Relaxed point defects in Sc2Ge2O7 (Fd-3m)

Each is one defect in a periodic cell, named by the atoms that it adds and removes. Nearby atoms may have rearranged, and its site needn't be the most stable one. Unless it was free, the lattice is the bulk crystal's, which may come from another functional.

V in place of one Sc atom (Ge16O56Sc15V, charge -2, atomic moments summing to 3.5 μB), loosely relaxed in HSE06:
88
Lattice="0 9.6072 0 -9.6072 0 0 0 0 9.6072" pbc="T T T"
Ge -4.803 0 0.002
Sc -4.801 4.791 0.033
Ge -7.187 7.176 0.018
Sc -2.375 7.228 0.009
O -1.16 3.557 0.741
O -5.958 8.367 0.796
O -1.598 1.184 1.112
O -8.336 1.156 1.209
O -5.575 1.156 1.243
O -3.598 3.192 1.201
O -8.386 3.987 1.169
O -6.385 5.938 1.184
O -3.608 6.028 1.192
O -0.774 5.977 1.216
O -3.551 8.817 1.159
O -8.256 7.868 1.353
O -5.984 3.566 1.613
O -1.149 8.368 1.595
Sc -9.605 2.355 2.314
Ge -4.779 2.38 2.409
Ge -7.204 4.76 2.401
Ge -9.587 7.163 2.418
Sc -4.765 7.189 2.425
Sc -7.23 9.508 2.374
Ge -2.347 9.605 2.353
Sc -2.396 4.81 2.495
O -3.537 1.209 3.171
O -8.428 5.925 3.229
O -1.114 0.754 3.507
O -7.936 3.513 3.548
O -1.084 3.513 3.526
O -4.002 3.615 3.615
O -6.013 5.585 3.598
O -1.215 6.412 3.626
O -5.99 8.384 3.625
O -3.179 8.411 3.556
O -5.914 1.598 3.672
O -8.807 8.339 3.662
O -8.331 1.122 4.023
O -3.648 6.052 4.027
Ge -9.603 0.003 4.79
Sc -4.788 0.025 4.789
Ge -7.195 2.38 4.799
Sc -2.403 2.509 4.788
Ge -4.819 4.815 4.812
Sc -0.105 4.832 4.806
Sc -7.208 7.174 4.818
Ge -2.424 7.244 4.81
O -6.007 3.606 5.604
O -1.243 8.462 5.578
O -0.789 1.249 5.934
O -3.626 1.235 5.997
O -8.4 3.198 5.986
O -3.636 4.05 6.037
O -8.423 6.023 6.033
O -5.62 6.019 5.999
O -1.641 6.08 6.041
O -3.666 8.031 5.958
O -6.43 1.213 6.057
O -8.465 8.82 6.064
O -1.202 3.679 6.375
O -6.062 8.406 6.434
Ge -7.251 0.004 7.245
Sc -2.374 0.093 7.211
Sc -4.814 2.436 7.191
Ge -0.018 2.429 7.167
Sc -7.244 4.792 7.208
Ge -2.418 4.847 7.218
Ge -4.823 7.233 7.201
Sc -0.008 7.253 7.229
O -8.469 1.215 8.003
O -3.601 6.062 7.989
O -1.36 1.735 8.229
O -8.824 3.624 8.367
O -6.024 3.602 8.413
O -3.234 3.667 8.427
O -1.206 5.608 8.422
O -6.008 6.407 8.399
O -1.256 8.415 8.363
O -4.04 8.452 8.374
O -6.067 0.79 8.461
O -8.009 8.398 8.467
O -3.66 1.246 8.807
O -8.407 6 8.827
Sc -7.221 2.349 9.598
Ge -2.415 2.423 9.583
Ge 0.001 4.796 9.606
V -9.603 9.594 9.589
